Relaxed structures from a DFT study of these cases:
- bis(acetylacetonato)dicarbonylruthenium adsorbed on a full inhibitor layer of (dimethylamino)trimethylsilane (bound by SiMe3(NMe2) + H* → SiC3H9* + C2H7N; 0.7 per nm²) on methylated amorphous SiO2 (a model of SiOCH), with 2.8 Si-CH3 and 1.4 OH per nm²
- the reaction O-H* + Ru(acac)2(CO)2 → O-Ru(acac)(CO)2* + Hacac (Ru(acac)2(CO)2 = bis(acetylacetonato)dicarbonylruthenium) at a full inhibitor layer of (dimethylamino)trimethylsilane (bound by SiMe3(NMe2) + H* → SiC3H9* + C2H7N; 0.7 per nm²) on methylated amorphous SiO2 (a model of SiOCH), with 2.8 Si-CH3 and 1.4 OH per nm²
- the reaction Ru(acac)2(CO)2 → Ru(acac)2(CO)* + CO (Ru(acac)2(CO)2 = bis(acetylacetonato)dicarbonylruthenium) at a full inhibitor layer of (dimethylamino)trimethylsilane (bound by SiMe3(NMe2) + H* → SiC3H9* + C2H7N; 0.7 per nm²) on methylated amorphous SiO2 (a model of SiOCH), with 2.8 Si-CH3 and 1.4 OH per nm²
- the reaction O-[C3H9Si]* + Ru(acac)2(CO)2 → O-Ru(acac)(CO)2* + [C3H9Si]acac (Ru(acac)2(CO)2 = bis(acetylacetonato)dicarbonylruthenium) at a full inhibitor layer of (dimethylamino)trimethylsilane (bound by SiMe3(NMe2) + H* → SiC3H9* + C2H7N; 0.7 per nm²) on methylated amorphous SiO2 (a model of SiOCH), with 2.8 Si-CH3 and 1.4 OH per nm²

They can include metastable forms and reference structures, such as a clean host or a free molecule. Learned potentials proposed many of the starting structures, and made any amorphous part.

A slab (C14H34O60RuSi30), relaxed in r2SCAN+rVV10 with the first 34 atoms held:
139
Lattice="12.0481 0 0 -0.1842 12.0409 0 0 0 30" pbc="T T F"
H 6.495 8.504 6
H 1.397 2.37 6.221
H 5.891 4.253 6.189
H 11.44 11.547 6.236
O 0.269 11.591 6.618
O 0.771 2.226 6.933
O 8.161 3.645 7.092
H 10.633 4.226 7.212
Si 6.606 3.958 7.436
Si 6.571 8.685 7.449
Si 0.771 0.764 7.654
O 7.192 10.182 7.744
H 2.94 4.14 7.884
Si 9.444 3.98 8.027
O 5.941 2.668 8.148
O 7.549 7.546 8.092
O 5.076 8.57 8.086
O 2.237 0.405 8.21
O 6.488 5.182 8.481
O 9.145 0.083 8.704
O 11.695 0.874 8.784
O 9.067 5.368 8.81
O 3.884 10.753 8.875
O 9.703 2.679 8.951
Si 7.654 6.183 8.968
Si 7.948 10.878 9.001
Si 3.326 0.06 9.346
Si 10.2 1.178 9.301
Si 4.285 9.267 9.312
O 8.806 9.659 9.647
O 2.968 8.441 9.835
O 6.863 11.426 10.101
O 5.329 9.28 10.562
O 2.308 11.819 10.685
Si 3.031 4.283 9.319
O 3.068 5.88 9.433
O 4.474 1.158 9.662
Si 5.366 2.509 9.659
O 4.388 3.735 9.997
O 1.818 3.551 10.112
O 7.323 6.378 10.543
Si 2.876 7.008 10.538
O 6.551 2.632 10.762
O 10.35 1.096 10.905
O 1.404 6.751 11.174
Si 9.18 9.478 11.214
O 11.762 3.262 11.539
O 10.651 10.011 11.549
Si 1.33 3.278 11.634
O 4.131 7.034 11.576
O 9.014 7.947 11.631
O 9.061 3.198 11.721
Si 7.089 11.498 11.73
Si 10.462 2.378 11.898
Si 4.993 8.384 11.922
O 7.936 0.886 12.043
Si 7.625 2.468 11.957
Si 7.706 7.045 11.963
Si 1.966 0.252 12.126
O 8.148 10.349 12.101
O 1.957 1.887 12.219
O 0.276 11.8 12.354
O 6.433 7.935 12.492
O 1.784 4.55 12.566
Si 1.186 6.074 12.627
O 5.892 11.333 12.821
O 4.053 9.229 12.93
Si 11.37 10.613 12.86
O 11.724 6 13.209
O 8.12 6.061 13.166
O 2.657 11.511 13.236
O 10.688 1.889 13.413
O 7.128 2.892 13.44
O 0.14 9.356 13.478
O 1.911 7.161 13.609
O 10.345 11.315 13.923
H 10.056 8.354 14.006
Si 3.314 10.222 13.976
H 8.426 8.996 14.083
Si 1.081 8.363 14.358
Si 10.229 0.782 14.495
Si 5.838 11.442 14.484
C 9.127 8.332 14.575
Si 8.574 6.577 14.674
O 8.661 1.061 14.789
Si 7.326 2.003 14.8
O 6.073 0.978 14.891
Si 11.527 6.032 14.857
O 2.246 9.374 14.882
O 4.401 10.858 14.968
O 9.958 5.796 15.141
H -0.031 3.707 15.343
H 1.461 4.657 15.338
O 0.083 7.519 15.346
H 8.085 10.665 15.261
H 2.043 0.452 15.367
H 6.827 9.424 15.443
C 7.04 10.493 15.489
C 0.414 4.659 15.644
H 9.344 8.728 15.569
O 7.399 6.235 15.697
O 11.031 1.023 15.856
H 1.845 2.089 15.981
H 8.275 3.73 16.175
H 6.467 3.751 16.213
C 1.808 1.033 16.26
C 7.363 3.126 16.266
H 11.789 10.253 16.329
H 6.856 10.815 16.52
H 0.373 4.729 16.732
Si 0.14 0.592 16.953
H 2.606 0.846 16.983
H 2.975 4.271 17.015
H 7.383 2.553 17.194
H 2.957 6.018 17.213
O 5.41 5.503 17.336
C 11.847 10.805 17.27
Ru 7.453 5.603 17.59
C 3.148 5.078 17.731
H 0.653 10.414 17.827
H 10.94 10.576 17.836
C 9.291 5.589 17.862
C 4.578 5.013 18.166
O 10.396 5.561 18.171
H 11.896 2.653 18.285
C 7.415 7.197 18.414
C 11.843 1.582 18.493
H 2.454 4.95 18.56
H 10.846 1.369 18.887
O 7.388 8.232 18.914
H 0.52 1.356 19.279
O 7.278 4.48 19.316
C 4.894 4.383 19.377
C 6.178 4.119 19.855
H 4.065 4.015 19.965
H 6.81 2.354 20.852
C 6.352 3.312 21.108
H 5.409 3.128 21.615
H 7.041 3.826 21.778

A slab (C7H28O56Si30), relaxed in r2SCAN+rVV10 with the first 34 atoms held:
121
Lattice="12.0481 0 0 -0.1842 12.0409 0 0 0 27.5" pbc="T T F"
H 6.495 8.504 6
H 1.397 2.37 6.221
H 5.891 4.253 6.189
H 11.44 11.547 6.235
O 0.269 11.591 6.618
O 0.771 2.226 6.933
O 8.161 3.645 7.092
H 10.633 4.226 7.212
Si 6.606 3.958 7.436
Si 6.571 8.685 7.449
Si 0.771 0.764 7.654
O 7.192 10.182 7.743
H 2.94 4.14 7.884
Si 9.444 3.98 8.027
O 5.941 2.668 8.148
O 7.549 7.546 8.092
O 5.076 8.57 8.086
O 2.237 0.405 8.21
O 6.488 5.182 8.481
O 9.145 0.083 8.704
O 11.695 0.874 8.784
O 9.067 5.368 8.81
O 3.884 10.753 8.875
O 9.703 2.679 8.951
Si 7.654 6.183 8.968
Si 7.948 10.878 9
Si 3.326 0.06 9.347
Si 10.2 1.178 9.301
Si 4.285 9.267 9.312
O 8.806 9.659 9.647
O 2.968 8.441 9.835
O 6.863 11.426 10.101
O 5.329 9.28 10.562
O 2.308 11.819 10.685
Si 3.017 4.298 9.33
O 3.014 5.893 9.466
O 4.472 1.164 9.662
Si 5.366 2.514 9.668
O 4.386 3.746 9.99
O 1.805 3.597 10.148
O 7.307 6.461 10.517
Si 2.848 7.023 10.577
O 6.536 2.622 10.806
O 10.325 1.09 10.904
Si 9.201 9.482 11.214
O 1.404 6.789 11.282
O 11.727 3.267 11.532
O 10.677 10.032 11.488
O 4.133 7.031 11.582
Si 1.298 3.315 11.663
O 9.02 7.968 11.718
Si 7.092 11.468 11.715
Si 10.466 2.342 11.922
O 9.037 3.159 11.866
Si 4.968 8.399 11.916
Si 7.578 2.411 12.034
Si 7.676 7.091 11.952
Si 2.004 0.293 12.133
O 7.936 0.846 12.065
O 8.171 10.348 12.097
O 1.962 1.927 12.213
O 0.315 11.828 12.341
O 6.408 7.961 12.517
O 1.688 4.574 12.64
Si 1.156 6.121 12.746
O 5.861 11.27 12.743
Si 11.422 10.613 12.798
O 3.978 9.247 12.867
O 8.008 5.966 13.037
O 0.245 9.357 13.321
O 2.737 11.615 13.26
O 10.762 1.836 13.413
O 11.698 6.118 13.354
O 7.066 2.759 13.533
O 1.926 7.176 13.731
H 9.203 3.883 13.76
O 10.387 11.26 13.884
Si 3.354 10.278 13.955
Si 1.129 8.474 14.354
Si 5.962 11.248 14.408
Si 10.324 0.724 14.501
O 9.145 4.273 14.643
Si 8.498 5.775 14.581
H 7.098 9.127 14.655
O 8.775 1.032 14.844
H 8.28 10.423 14.762
O 6.225 0.727 14.932
Si 7.37 1.872 14.907
Si 11.308 6.459 14.938
O 2.265 9.494 14.878
O 4.53 10.711 14.949
O 9.719 6.796 14.967
C 7.273 10.131 15.045
H 6.217 5.51 15.426
O 0.074 7.823 15.396
H 11.42 4.135 15.74
C 7.096 6.082 15.726
H 6.833 7.141 15.693
O 11.236 0.91 15.799
H 0.88 5.018 16.047
C 11.838 5.092 16.05
H 7.203 10.092 16.135
C 7.192 2.791 16.485
H 6.297 3.412 16.479
H 8.054 3.409 16.718
H 7.341 5.833 16.759
H 11.295 10.04 16.793
H 0.884 10.694 16.846
H 11.526 5.294 17.077
H 7.067 2.044 17.273
C -0.093 10.723 17.333
Si 11.451 0.407 17.362
H 1.534 1.627 17.599
H 8.891 11.841 17.702
C 0.588 1.605 18.144
H 0.18 2.618 18.146
C 9.794 0.444 18.216
H 9.383 1.456 18.232
H 0.032 10.327 18.344
H 9.872 0.098 19.249
H 0.805 1.328 19.179

A slab (C19H42O62RuSi30), relaxed in r2SCAN+rVV10 with the first 34 atoms held:
154
Lattice="12.0481 0 0 -0.1842 12.0409 0 0 0 30" pbc="T T F"
H 6.495 8.504 6
H 1.397 2.37 6.221
H 5.891 4.253 6.189
H 11.44 11.547 6.235
O 0.269 11.591 6.618
O 0.771 2.226 6.933
O 8.161 3.645 7.092
H 10.633 4.226 7.212
Si 6.606 3.958 7.436
Si 6.571 8.685 7.449
Si 0.771 0.764 7.654
O 7.192 10.182 7.744
H 2.94 4.14 7.884
Si 9.444 3.98 8.027
O 5.941 2.668 8.148
O 7.549 7.546 8.092
O 5.076 8.57 8.086
O 2.237 0.405 8.21
O 6.488 5.182 8.481
O 9.145 0.083 8.704
O 11.695 0.874 8.784
O 9.067 5.368 8.81
O 3.884 10.753 8.875
O 9.703 2.679 8.951
Si 7.654 6.183 8.968
Si 7.948 10.878 9.001
Si 3.326 0.06 9.346
Si 10.2 1.178 9.301
Si 4.285 9.267 9.312
O 8.806 9.659 9.647
O 2.968 8.441 9.835
O 6.863 11.426 10.101
O 5.329 9.28 10.562
O 2.308 11.819 10.685
Si 3.016 4.299 9.33
O 3.022 5.895 9.457
O 4.47 1.163 9.661
Si 5.362 2.514 9.662
O 4.384 3.745 9.99
O 1.807 3.6 10.156
O 7.333 6.469 10.521
Si 2.854 7.019 10.574
O 6.542 2.62 10.781
O 10.33 1.095 10.908
Si 9.222 9.505 11.21
O 1.405 6.773 11.268
O 11.732 3.266 11.541
O 10.674 10.119 11.49
O 4.145 7.024 11.574
Si 1.304 3.315 11.673
O 9.058 7.988 11.714
Si 7.08 11.46 11.715
O 9.024 3.16 11.848
Si 10.458 2.354 11.921
Si 4.992 8.385 11.913
Si 7.566 2.416 12.018
Si 7.716 7.104 11.952
O 7.905 0.844 12.081
O 8.171 10.351 12.084
Si 2.059 0.289 12.155
O 1.972 1.925 12.218
O 6.435 7.962 12.51
O 0.406 11.776 12.462
O 1.695 4.577 12.649
Si 1.156 6.125 12.743
O 5.856 11.219 12.749
Si 11.395 10.634 12.848
O 4.001 9.228 12.866
O 8.067 5.987 13.038
O 2.899 11.661 13.232
O 10.728 1.873 13.424
O 11.707 6.106 13.376
O 0.075 9.295 13.382
O 7.016 2.788 13.494
O 1.918 7.216 13.693
H 9.2 3.877 13.812
Si 3.39 10.272 13.933
O 10.356 11.332 13.899
Si 1.091 8.48 14.348
H 8.32 10.452 14.407
Si 6.008 11.234 14.408
Si 10.271 0.787 14.534
Si 8.498 5.793 14.6
O 9.081 4.264 14.689
O 2.186 9.588 14.762
O 6.159 0.734 14.864
O 8.716 1.115 14.868
Si 7.281 1.912 14.878
Si 11.331 6.431 14.968
O 9.744 6.78 15.007
H 7.218 9.213 15.013
C 7.441 10.279 15.018
O 4.595 10.592 14.995
O 3.434 2.62 15.143
H 3.857 5.866 15.182
H 6.209 5.549 15.335
O 0.134 7.767 15.448
C 3.222 1.591 15.552
H 0.744 4.629 15.745
C 7.069 6.113 15.697
H 6.797 7.17 15.709
O 11.169 0.987 15.836
H 11.102 4.192 15.938
C 11.812 5.011 16.04
H 7.664 10.58 16.042
C 3.577 5.729 16.224
H 6.018 3.445 16.254
H 2.508 5.51 16.262
O 3.985 8.038 16.329
C 6.922 2.853 16.408
H 7.723 3.505 16.738
H 4.096 4.872 16.652
H 7.258 5.825 16.732
C 3.842 6.978 17.011
H 11.868 5.313 17.088
H 6.702 2.124 17.19
Ru 4.427 9.805 17.231
H 8.876 8.322 17.34
C 2.702 10.361 17.337
O 6.314 8.944 17.36
H 11.262 10.511 17.446
Si 11.194 0.936 17.495
O 1.597 10.651 17.525
H 1.62 1.064 17.623
H 0.867 2.665 17.747
H 9.908 3.05 17.775
H 9.596 11.013 17.781
H 8.856 1.637 17.927
C 0.782 1.616 18.046
C 10.647 11.225 17.992
O 5.125 11.516 18.119
C 9.844 2.033 18.168
C 7.204 9.341 18.179
C 8.39 8.429 18.315
C 3.875 6.881 18.413
H 8.042 7.435 18.608
H 3.72 5.89 18.819
C 6.174 11.532 18.835
C 7.164 10.537 18.905
H 9.118 8.791 19.036
H 0.868 1.571 19.135
O 4.311 9.133 19.101
H 10.812 11.058 19.06
H 6.045 1.571 19.241
H 9.921 2.093 19.257
C 4.097 7.897 19.342
H 7.992 10.729 19.574
C 6.5 0.703 19.716
H 7.537 0.914 19.971
H 5.95 0.515 20.642
C 4.124 7.566 20.808
H 3.834 6.536 21.001
H 5.133 7.733 21.192
H 3.459 8.242 21.347

A slab (C18H42O61RuSi30), relaxed in r2SCAN+rVV10 with the first 34 atoms held:
152
Lattice="12.0481 0 0 -0.1842 12.0409 0 0 0 30" pbc="T T F"
H 6.495 8.504 6
H 1.397 2.37 6.221
H 5.891 4.253 6.189
H 11.44 11.547 6.235
O 0.269 11.591 6.618
O 0.771 2.226 6.933
O 8.161 3.645 7.092
H 10.633 4.226 7.212
Si 6.606 3.958 7.436
Si 6.571 8.685 7.449
Si 0.771 0.764 7.654
O 7.192 10.182 7.744
H 2.94 4.14 7.884
Si 9.444 3.98 8.027
O 5.941 2.668 8.148
O 7.549 7.546 8.092
O 5.076 8.57 8.086
O 2.237 0.405 8.21
O 6.488 5.182 8.481
O 9.145 0.083 8.704
O 11.695 0.874 8.784
O 9.067 5.368 8.81
O 3.884 10.753 8.875
O 9.703 2.679 8.951
Si 7.654 6.183 8.968
Si 7.948 10.878 9.001
Si 3.326 0.06 9.346
Si 10.2 1.178 9.301
Si 4.285 9.267 9.312
O 8.806 9.659 9.647
O 2.968 8.441 9.835
O 6.863 11.426 10.101
O 5.329 9.28 10.562
O 2.308 11.819 10.685
Si 3.017 4.3 9.329
O 3.021 5.895 9.458
O 4.471 1.164 9.662
Si 5.363 2.515 9.666
O 4.384 3.747 9.989
O 1.807 3.599 10.151
O 7.33 6.471 10.519
Si 2.851 7.02 10.575
O 6.534 2.626 10.799
O 10.328 1.092 10.905
Si 9.219 9.505 11.209
O 1.402 6.771 11.269
O 11.731 3.27 11.532
O 10.675 10.113 11.476
O 4.141 7.025 11.577
Si 1.304 3.315 11.667
O 9.054 7.989 11.716
Si 7.078 11.461 11.717
Si 10.461 2.352 11.914
O 9.025 3.159 11.852
Si 4.989 8.386 11.913
Si 7.566 2.415 12.031
Si 7.712 7.104 11.951
O 7.905 0.845 12.075
O 8.17 10.352 12.084
Si 2.064 0.292 12.157
O 1.971 1.926 12.215
O 6.432 7.962 12.511
O 0.411 11.772 12.451
O 1.701 4.574 12.644
Si 1.16 6.121 12.744
Si 11.411 10.618 12.828
O 5.856 11.231 12.758
O 3.998 9.236 12.862
O 8.062 5.981 13.031
O 2.897 11.671 13.246
O 0.1 9.279 13.343
O 10.742 1.853 13.404
O 11.718 6.092 13.392
O 7.04 2.774 13.523
H 9.231 3.875 13.739
O 1.927 7.212 13.691
Si 3.391 10.276 13.934
O 10.382 11.3 13.896
Si 1.1 8.478 14.337
H 8.315 10.449 14.4
Si 6.005 11.232 14.42
Si 10.298 0.762 14.51
O 9.177 4.262 14.621
Si 8.531 5.767 14.579
O 8.738 1.053 14.835
H 4.06 5.756 14.843
O 2.185 9.592 14.762
O 6.172 0.727 14.9
Si 7.324 1.876 14.894
Si 11.334 6.438 14.978
O 9.746 6.787 14.996
H 7.214 9.193 14.977
C 7.435 10.26 15.006
O 4.59 10.586 15.006
H 6.289 5.363 15.363
O 0.134 7.782 15.437
H 2.575 5.463 15.736
C 7.107 6.001 15.698
H 6.758 7.035 15.694
O 11.201 1.001 15.798
H 0.68 4.578 15.77
C 3.657 5.575 15.837
H 7.661 10.537 16.036
H 11.036 4.284 16.117
C 11.804 5.055 16.105
O 4.074 7.864 16.149
H 4.048 4.645 16.249
C 7.134 2.772 16.48
H 6.207 3.345 16.51
H 7.97 3.428 16.708
H 7.336 5.75 16.734
C 3.933 6.747 16.736
H 1.838 0.673 17.002
H -0.08 5.428 17.118
H 11.22 10.315 17.068
H 8.944 8.207 17.22
Ru 4.457 9.562 17.203
H 7.066 2.003 17.254
O 6.381 8.791 17.274
Si 11.447 0.733 17.412
C 2.697 9.969 17.407
H 1.321 2.237 17.646
H 9.664 10.949 17.631
C 1.181 1.155 17.729
O 1.582 10.1 17.689
C 10.749 11.022 17.751
C 3.975 6.533 18.122
C 7.269 9.195 18.092
H 9.29 1.693 18.158
H 10.551 2.932 18.157
C 8.477 8.311 18.204
O 5.077 11.251 18.176
C 10.342 1.884 18.382
H 3.831 5.511 18.451
H 8.157 7.313 18.513
H 1.508 0.845 18.723
C 7.208 10.38 18.833
H 10.997 10.708 18.768
C 6.17 11.327 18.818
H 9.212 8.692 18.909
O 4.395 8.723 19.006
C 4.199 7.468 19.136
H 5.928 1.339 19.232
H 10.485 1.74 19.457
H 8.053 10.603 19.471
C 6.497 0.52 19.67
H 7.538 0.811 19.806
C 4.228 6.987 20.562
H 6.071 0.314 20.656
H 5.009 6.236 20.691
H 3.278 6.519 20.823
H 4.416 7.822 21.231

A slab (C7H28O56Si30), relaxed in r2SCAN+rVV10 with the first 34 atoms held:
121
Lattice="12.0481 0 0 -0.1842 12.0409 0 0 0 27.5" pbc="T T F"
H 6.495 8.504 6
H 1.397 2.37 6.221
H 5.891 4.253 6.189
H 11.44 11.547 6.235
O 0.269 11.591 6.618
O 0.771 2.226 6.933
O 8.161 3.645 7.092
H 10.633 4.226 7.212
Si 6.606 3.958 7.436
Si 6.571 8.685 7.449
Si 0.771 0.764 7.654
O 7.192 10.182 7.743
H 2.94 4.14 7.884
Si 9.444 3.98 8.027
O 5.941 2.668 8.148
O 7.549 7.546 8.092
O 5.076 8.57 8.086
O 2.237 0.405 8.21
O 6.488 5.182 8.481
O 9.145 0.083 8.704
O 11.695 0.874 8.784
O 9.067 5.368 8.81
O 3.884 10.753 8.875
O 9.703 2.679 8.951
Si 7.654 6.183 8.968
Si 7.948 10.878 9
Si 3.326 0.06 9.347
Si 10.2 1.178 9.301
Si 4.285 9.267 9.312
O 8.806 9.659 9.647
O 2.968 8.441 9.835
O 6.863 11.426 10.101
O 5.329 9.28 10.562
O 2.308 11.819 10.685
Si 3.014 4.297 9.331
O 3.009 5.893 9.465
O 4.472 1.164 9.663
Si 5.366 2.516 9.669
O 4.383 3.746 9.99
O 1.803 3.598 10.154
O 7.308 6.465 10.516
Si 2.85 7.022 10.578
O 6.539 2.634 10.803
O 10.325 1.087 10.905
Si 9.2 9.488 11.216
O 1.409 6.788 11.289
O 11.73 3.255 11.547
O 10.672 10.046 11.495
O 4.138 7.028 11.577
Si 1.301 3.312 11.67
O 9.023 7.973 11.719
Si 7.087 11.47 11.715
Si 10.469 2.329 11.935
O 9.042 3.154 11.878
Si 7.68 7.093 11.95
Si 4.973 8.396 11.915
Si 7.576 2.417 12.034
Si 2.008 0.293 12.132
O 7.927 0.851 12.056
O 8.169 10.353 12.099
O 1.973 1.927 12.217
O 0.319 11.835 12.348
O 6.412 7.962 12.516
O 1.687 4.571 12.649
O 5.858 11.273 12.744
Si 1.158 6.119 12.753
Si 11.429 10.615 12.803
O 3.983 9.238 12.871
O 8.01 5.963 13.03
O 2.745 11.605 13.249
O 0.263 9.357 13.3
O 10.766 1.817 13.424
O 11.698 6.123 13.358
O 7.056 2.767 13.53
H 9.211 3.885 13.741
O 1.93 7.17 13.74
O 10.416 11.253 13.916
Si 3.358 10.271 13.954
Si 1.133 8.475 14.348
Si 5.956 11.257 14.411
Si 10.306 0.715 14.521
O 9.17 4.277 14.623
Si 8.502 5.77 14.572
H 7.071 9.133 14.684
H 8.273 10.413 14.748
O 8.745 1.006 14.798
O 6.198 0.74 14.929
Si 7.36 1.87 14.898
Si 11.3 6.477 14.937
O 2.265 9.496 14.877
O 9.71 6.805 14.96
O 4.526 10.713 14.952
C 7.266 10.142 15.051
H 2.156 0.844 15.186
H 6.239 5.435 15.434
O 0.066 7.845 15.388
H 1.665 2.481 15.624
C 7.094 6.05 15.716
H 6.788 7.097 15.655
H 11.409 4.164 15.765
O 11.108 0.925 15.879
C 1.855 1.48 16.02
H 0.872 5.051 16.069
C 11.829 5.123 16.065
H 7.215 10.125 16.143
C 7.236 2.769 16.492
H 0.158 10.413 16.531
H 6.312 3.344 16.557
H 2.712 1.544 16.697
H 8.082 3.424 16.679
H 7.352 5.84 16.754
Si 0.357 0.816 16.899
H 11.512 5.338 17.088
H 7.204 2.007 17.274
C 0.375 11.069 17.376
H 1.393 10.849 17.706
H 11.926 2.915 18.122
H 11.739 10.794 18.183
C 12.006 1.859 18.387
H 11.06 1.551 18.838
H 0.736 1.763 19.148

A slab (C19H42O62RuSi30), relaxed in r2SCAN+rVV10 with the first 34 atoms held:
154
Lattice="12.0481 0 0 -0.1842 12.0409 0 0 0 30" pbc="T T F"
H 6.495 8.504 6
H 1.397 2.37 6.221
H 5.891 4.253 6.189
H 11.44 11.547 6.236
O 0.269 11.591 6.618
O 0.771 2.226 6.933
O 8.161 3.645 7.092
H 10.633 4.226 7.212
Si 6.606 3.958 7.436
Si 6.571 8.685 7.449
Si 0.771 0.764 7.654
O 7.192 10.182 7.744
H 2.94 4.14 7.884
Si 9.444 3.98 8.027
O 5.941 2.668 8.148
O 7.549 7.546 8.092
O 5.076 8.57 8.086
O 2.237 0.405 8.21
O 6.488 5.182 8.481
O 9.145 0.083 8.704
O 11.695 0.874 8.784
O 9.067 5.368 8.81
O 3.884 10.753 8.875
O 9.703 2.679 8.951
Si 7.654 6.183 8.968
Si 7.948 10.878 9.001
Si 3.326 0.06 9.346
Si 10.2 1.178 9.301
Si 4.285 9.267 9.312
O 8.806 9.659 9.647
O 2.968 8.441 9.835
O 6.863 11.426 10.101
O 5.329 9.28 10.562
O 2.308 11.819 10.685
Si 3.02 4.297 9.327
O 3.034 5.894 9.445
O 4.473 1.16 9.659
Si 5.366 2.509 9.666
O 4.382 3.737 9.994
O 1.797 3.618 10.149
O 7.302 6.463 10.514
Si 2.854 7.016 10.56
O 6.542 2.608 10.794
O 10.315 1.085 10.907
O 1.399 6.782 11.241
Si 9.183 9.489 11.226
O 11.721 3.239 11.537
O 10.632 10.082 11.544
O 4.132 7.02 11.572
Si 1.288 3.316 11.659
O 9.016 7.966 11.721
Si 7.073 11.466 11.714
Si 10.455 2.323 11.946
O 9.03 3.151 11.864
Si 7.673 7.085 11.949
Si 4.967 8.389 11.908
Si 7.576 2.403 12.028
Si 1.992 0.297 12.127
O 7.928 0.835 12.085
O 8.123 10.324 12.102
O 1.981 1.937 12.202
O 0.294 11.872 12.339
O 6.4 7.947 12.518
O 1.652 4.584 12.641
Si 1.122 6.135 12.704
O 5.823 11.277 12.72
O 3.966 9.235 12.847
Si 11.382 10.685 12.847
O 7.992 5.941 13.023
O 11.648 6.164 13.273
O 0.229 9.424 13.336
O 2.716 11.606 13.26
O 10.724 1.867 13.455
O 7.032 2.764 13.51
O 1.878 7.188 13.699
H 9.209 3.842 13.829
Si 3.342 10.259 13.936
O 10.392 11.35 13.953
Si 1.096 8.496 14.334
Si 5.954 11.237 14.383
Si 10.33 0.802 14.636
Si 8.463 5.764 14.571
H 7.117 9.135 14.608
O 9.09 4.258 14.693
H 3.232 2.154 14.836
H 8.282 10.446 14.78
O 6.199 0.717 14.906
O 8.755 1.133 14.942
Si 7.312 1.898 14.902
H 1.542 2.647 14.911
Si 11.277 6.485 14.862
O 9.689 6.788 14.925
O 2.271 9.463 14.867
O 4.521 10.694 14.929
C 7.268 10.136 15.015
C 2.492 2.679 15.449
O 0.033 7.837 15.364
H 2.812 3.718 15.522
H 6.198 5.518 15.478
H 11.486 4.137 15.614
H 6.786 7.179 15.599
C 7.068 6.13 15.712
H 0.93 5.076 15.808
O 11.255 1.043 15.908
C 11.891 5.104 15.911
H 7.186 10.091 16.104
H 2.82 11.759 16.104
H 5.868 3.28 16.224
H 1.034 11.764 16.164
C 6.873 2.882 16.388
H 7.54 3.701 16.616
H 8.895 8.201 16.733
C 1.944 12.003 16.71
H 7.342 5.97 16.756
Si 2.342 1.747 17.04
H 11.653 5.287 16.959
O 9.799 10.533 17.004
H 6.82 2.212 17.247
H 2.395 4.467 17.486
H 1.984 11.393 17.609
C 10.052 3.03 17.675
O 9.534 4.054 17.791
C 9.118 8.397 17.777
C 9.22 0.631 17.944
H 4.542 1.205 17.869
Ru 10.874 1.392 17.858
O 0.938 2.399 17.944
C 9.929 9.671 17.883
O 8.14 0.273 18.095
C 3.798 1.939 18.191
H 4.283 2.913 18.182
H 9.624 7.536 18.218
H 8.173 8.54 18.313
C 2.033 4.506 18.508
O 11.851 11.872 18.508
H 1.561 5.476 18.67
C 1.043 3.419 18.8
C 10.786 9.8 19.024
H 3.525 1.689 19.22
H 2.886 4.435 19.184
C 11.676 10.83 19.244
H 10.796 8.983 19.734
O 10.801 1.701 19.922
C 0.311 3.513 19.95
H 1.602 10.783 20.056
C 0.572 10.76 20.418
C 11.425 2.6 20.526
H 0.547 4.374 20.564
H 0.427 9.867 21.023
H 0.435 11.647 21.042
C 11.139 2.75 21.992
H 10.707 3.736 22.179
H 10.442 1.981 22.315
H 0.013 2.688 22.572
